Relaxed structures: I-42d CuInS2(110) on P-4m2 Si3Ge(112) [diamond structure (110)]

2 cells of CuInS2(110) on 2 of Si3Ge(112), with [1-10] along [11-1]; the film is strained by −0.2% and −1.5% in the plane and +1.1% along its normal. The learned potential PET-MAD placed the film on the substrate, for up to three pairs of terminations. DFT then relaxed up to 6 Å on each side of the interface, with the rest of the substrate held and the rest of the film rigid, and the same atoms of each slab alone.

The strained slab of I-42d CuInS2(110) alone (24 Cu, 24 In and 48 S atoms), relaxed in r2SCAN+rVV10:
96
Lattice="0 7.7543 0 -10.9406 0 0 0 0 35.84" pbc="T T F"
S -7.654 2.186 6.905
S -2.184 6.063 6.905
S -2.244 1.883 7.019
S -7.714 5.76 7.019
In -8.681 0.172 7.604
In -3.211 4.049 7.604
Cu -3.296 0.022 7.7
Cu -8.766 3.899 7.7
Cu -6.586 1.959 8.893
Cu -1.115 5.836 8.893
S -5.083 0.16 9.013
S -10.553 4.037 9.013
In -0.884 1.9 9.081
In -6.354 5.777 9.081
S -5.037 3.704 9.213
S -10.508 7.581 9.213
S -7.757 1.858 10.914
S -2.286 5.735 10.914
Cu -9.118 0.007 11.038
Cu -3.648 3.885 11.038
In -3.666 0.041 11.052
In -9.136 3.918 11.052
S -2.254 2.069 11.162
S -7.724 5.946 11.162
S -10.477 0.123 12.889
S -5.007 4 12.889
In -6.401 1.956 13.006
Cu -0.915 1.952 13.01
Cu -6.385 5.829 13.01
In -0.93 5.833 13.006
S -10.48 3.782 13.124
S -5.01 7.66 13.124
S -2.276 1.842 14.855
S -7.746 5.719 14.855
In -9.136 0.015 14.973
Cu -3.65 0.012 14.971
Cu -9.12 3.889 14.971
In -3.665 3.893 14.973
S -7.742 2.061 15.089
S -2.272 5.938 15.089
S -5.007 0.123 16.818
S -10.477 4 16.818
Cu -6.385 1.952 16.938
In -0.93 1.956 16.934
In -6.401 5.833 16.934
Cu -0.915 5.829 16.938
S -5.01 3.782 17.053
S -10.48 7.66 17.053
S -7.746 1.842 18.784
S -2.276 5.719 18.784
Cu -9.12 0.012 18.899
In -3.665 0.015 18.901
In -9.136 3.893 18.901
Cu -3.65 3.889 18.899
S -2.272 2.061 19.018
S -7.742 5.938 19.018
S -10.477 0.123 20.746
S -5.007 4 20.746
In -6.401 1.956 20.863
Cu -0.915 1.952 20.867
Cu -6.385 5.829 20.867
In -0.93 5.833 20.863
S -10.48 3.782 20.981
S -5.01 7.66 20.981
S -2.276 1.842 22.712
S -7.746 5.719 22.712
In -9.136 0.015 22.829
Cu -3.65 0.012 22.828
Cu -9.12 3.889 22.828
In -3.665 3.893 22.829
S -7.742 2.061 22.946
S -2.272 5.938 22.946
S -4.989 0.114 24.673
S -10.459 3.991 24.673
Cu -6.371 1.94 24.793
In -0.942 1.973 24.791
Cu -0.9 5.817 24.793
In -6.412 5.851 24.791
S -5.021 3.797 24.916
S -10.491 7.674 24.916
S -7.774 1.751 26.608
S -2.303 5.628 26.608
S -2.351 2.083 26.826
In -9.083 3.817 26.752
S -7.822 5.961 26.826
In -3.613 7.694 26.752
Cu -9.347 0.008 26.931
Cu -3.877 3.885 26.931
Cu -0.543 1.927 28.119
Cu -6.014 5.805 28.119
In -5.942 2.085 28.199
In -0.471 5.962 28.199
S -10.438 3.807 28.806
S -4.968 7.684 28.806
S -10.386 0.204 28.939
S -4.915 4.082 28.939
